Relaxed point defects in Sr2AuGe2 (C2/m)

Each is one defect in a periodic cell, named by the atoms that it adds and removes. Nearby atoms may have rearranged, and its site needn't be the most stable one. Unless it was free, the lattice is the bulk crystal's, which may come from another functional.

One interstitial N atom (Au14Ge28NSr28), relaxed in LDA with the lattice free:
71
Lattice="11.2158 -0.003 -0.0999 16.3705 -0.0128 -9.9723 49.5604 15.6619 -20.0814" pbc="T T T"
Ge 64.944 15.629 -29.378
Sr 73.05 15.633 -28.55
Au 69.793 15.64 -28.354
Ge 62.689 13.379 -26.202
Sr 59.351 13.454 -26.042
Sr 61.752 11.212 -24.091
Ge 64.131 13.381 -24.075
Sr 61.786 15.574 -24.051
Ge 58.453 11.058 -24.037
Sr 56.166 13.387 -24.036
N 59.637 14.583 -23.961
Au 56.933 11.178 -21.911
Au 51.397 13.4 -21.802
Sr 59.337 13.458 -21.828
Au 56.842 15.655 -21.832
Sr 53.679 11.157 -21.67
Ge 50.561 11.163 -20.801
Ge 56.213 13.393 -20.811
Ge 44.96 8.934 -20.747
Ge 48.567 11.183 -19.419
Ge 54.19 13.412 -19.426
Ge 42.98 8.934 -19.332
Sr 45.466 6.696 -18.507
Sr 39.865 8.924 -18.473
Sr 45.469 11.17 -18.494
Sr 51.073 13.395 -18.549
Au 42.216 6.692 -18.275
Au 47.82 8.934 -18.341
Au 42.218 11.173 -18.267
Au 47.837 13.409 -18.34
Ge 40.644 6.702 -16.161
Ge 46.256 8.947 -16.212
Ge 40.66 11.148 -16.164
Sr 48.593 11.152 -16.209
Sr 37.36 6.703 -16.097
Sr 42.979 8.921 -16.15
Sr 39.759 8.914 -14.057
Sr 28.562 4.449 -13.969
Ge 36.505 4.446 -14.009
Sr 34.175 6.698 -14.026
Ge 36.483 8.945 -14.001
Ge 30.881 6.709 -13.95
Au 34.934 4.455 -11.899
Au 34.927 8.945 -11.899
Au 29.33 2.219 -11.831
Au 29.323 6.696 -11.835
Sr 31.683 4.46 -11.657
Sr 37.284 6.701 -11.699
Sr 31.689 8.936 -11.663
Sr 26.083 2.24 -11.57
Ge 28.581 4.464 -10.771
Ge 34.18 6.702 -10.845
Ge 22.977 2.239 -10.699
Ge 26.598 4.469 -9.356
Ge 32.211 6.702 -9.415
Ge 20.968 2.226 -9.323
Sr 23.488 4.481 -8.487
Sr 17.857 2.245 -8.425
Au 25.829 2.221 -8.309
Au 20.225 4.475 -8.26
Ge 18.6 0.013 -6.221
Sr 20.997 2.234 -6.164
Sr 15.387 -0.009 -6.089
Ge 13.058 2.22 -6.086
Sr 15.371 4.47 -6.069
Ge 18.673 4.48 -6.141
Sr 17.784 2.232 -4.058
Ge 14.511 2.235 -3.977
Ge 8.743 0.143 -3.897
Sr 4.107 -0.004 -1.592
Ge 12.258 0.001 -0.763
